Relaxed structures: R-3c PrAlO3(01-12) on Cmce Bi2TeO6(010)

1 cell of PrAlO3(01-12) on 1 of Bi2TeO6(010), with [01-1-1] along [100]; the film is strained by +1.1% and +0.7% in the plane and −0.8% along its normal. The learned potential PET-MAD placed the film on the substrate, for up to three pairs of terminations. DFT then relaxed up to 6 Å on each side of the interface, with the rest of the substrate held and the rest of the film rigid, and the same atoms of each slab alone.

The interface (10 Al, 12 Bi, 66 O, 10 Pr and 6 Te atoms), relaxed in r2SCAN+rVV10:
104
Lattice="5.362 0 0 0 5.3732 0 0 0 60.48" pbc="T T F"
O 1.271 0.973 7.653
O 3.954 1.718 7.651
Bi 2.907 0.309 8.701
Bi 0.225 2.377 8.71
O 5.21 0.562 9.975
O 2.529 2.119 9.978
O 4.227 3.772 11.294
O 1.545 4.286 11.293
Te 5.325 0.004 11.784
Te 2.643 2.679 11.785
O 1.063 1.587 12.248
O 3.744 1.099 12.251
O 2.681 3.08 13.621
O 0 4.98 13.621
Bi 0 2.739 14.635
Bi 2.681 5.321 14.635
O 1.341 1.343 15.941
O 4.021 1.343 15.941
O 1.341 4.03 15.903
O 4.021 4.03 15.903
Bi 0 0.052 17.209
Bi 2.681 2.635 17.209
O 2.681 0.393 18.223
O 0 2.293 18.223
O 1.341 4.03 19.603
O 4.021 4.03 19.603
Te 2.681 0 20.045
Te 0 2.687 20.045
O 1.341 1.343 20.487
O 4.021 1.343 20.487
O 0 3.08 21.867
O 2.681 4.98 21.867
Bi 2.681 2.739 22.881
Bi 0 5.321 22.881
O 1.341 4.03 24.149
O 4.021 4.03 24.149
O 1.341 1.343 24.187
O 4.021 1.343 24.187
Bi 2.681 0.052 25.455
Bi 0 2.635 25.455
O 0 0.393 26.469
O 2.681 2.293 26.469
O 4.323 3.755 27.895
O 1.598 4.255 27.878
Te 2.713 2.669 28.304
Te 0.03 5.363 28.293
O 3.817 1.059 28.718
O 1.12 1.578 28.727
O 2.824 3.133 30.098
O 0.096 4.912 30.152
Bi 5.148 2.938 30.974
Bi 2.501 5.167 31.85
O 1.216 3.609 32.401
O 3.931 3.747 32.472
O 2.495 0.47 33.862
Pr 2.524 2.867 34.261
Al 2.508 0.204 35.786
O 1.198 4.17 35.76
O 3.851 4.196 35.768
O 1.16 1.616 35.976
O 3.847 1.63 35.985
Al 5.197 2.95 36.046
Pr 5.199 0.252 37.648
O 2.491 0.062 37.699
Pr 2.52 2.938 37.788
O 5.19 3.12 37.805
O 3.916 1.507 39.471
O 1.232 1.643 39.494
Al 2.501 0.235 39.602
Al 5.185 2.928 39.636
O 3.776 4.209 39.734
O 1.096 4.327 39.74
Pr 5.177 0.238 41.48
O 2.5 0.382 41.481
O 5.172 2.782 41.481
Pr 2.495 2.927 41.482
O 1.219 4.206 43.224
O 3.898 4.33 43.229
Al 2.48 0.239 43.348
Al 5.161 2.925 43.348
O 1.062 1.523 43.466
O 3.744 1.64 43.473
O 2.458 0.095 45.214
Pr 5.144 0.24 45.215
Pr 2.464 2.925 45.213
O 5.148 3.068 45.214
O 3.867 1.519 46.956
O 1.184 1.643 46.962
Al 2.447 0.238 47.08
Al 5.128 2.925 47.08
O 3.737 4.22 47.198
O 1.053 4.336 47.215
O 5.13 2.736 48.9
Pr 2.438 2.924 48.932
O 2.46 0.412 49.028
Pr 5.117 0.219 49.061
Al 5.126 2.893 50.665
O 1.114 4.195 50.739
O 3.81 4.22 50.746
Al 2.444 0.337 50.988
O 1.101 1.68 51
O 3.756 1.712 50.998
Pr 2.448 3.186 52.504
O 2.449 5.291 52.772

The strained slab of R-3c PrAlO3(01-12) alone (10 Al, 30 O and 10 Pr atoms), relaxed in r2SCAN+rVV10:
50
Lattice="5.362 0 0 0 5.3732 0 0 0 32" pbc="T T F"
O 2.515 0.495 6.598
Pr 2.517 2.685 6.936
Al 2.512 0.108 8.366
O 1.194 4.089 8.374
O 3.858 4.113 8.374
O 1.154 1.586 8.647
O 3.848 1.605 8.66
Al 5.195 2.905 8.712
Pr 5.199 0.211 10.299
O 2.496 5.366 10.324
Pr 2.518 2.883 10.435
O 5.192 3.093 10.464
O 3.912 1.462 12.116
O 1.226 1.589 12.136
Al 2.502 0.183 12.244
Al 5.184 2.885 12.287
O 3.778 4.163 12.384
O 1.098 4.281 12.391
Pr 5.179 0.192 14.131
O 2.502 0.336 14.132
O 5.174 2.736 14.132
Pr 2.498 2.88 14.133
O 1.221 4.16 15.874
O 3.9 4.284 15.88
Al 2.482 0.193 15.998
Al 5.163 2.879 15.998
O 1.064 1.476 16.117
O 3.746 1.594 16.123
O 2.461 0.049 17.864
Pr 5.146 0.194 17.865
Pr 2.466 2.878 17.863
O 5.15 3.022 17.864
O 3.869 1.473 19.607
O 1.187 1.597 19.612
Al 2.449 0.192 19.73
Al 5.13 2.879 19.731
O 3.739 4.174 19.848
O 1.055 4.29 19.865
O 5.132 2.689 21.551
Pr 2.441 2.878 21.582
Pr 5.119 0.173 21.712
O 2.462 0.366 21.679
Al 5.128 2.847 23.316
O 1.116 4.149 23.389
O 3.812 4.174 23.397
Al 2.446 0.291 23.638
O 3.759 1.665 23.649
O 1.104 1.634 23.651
Pr 2.45 3.14 25.154
O 2.451 5.245 25.423
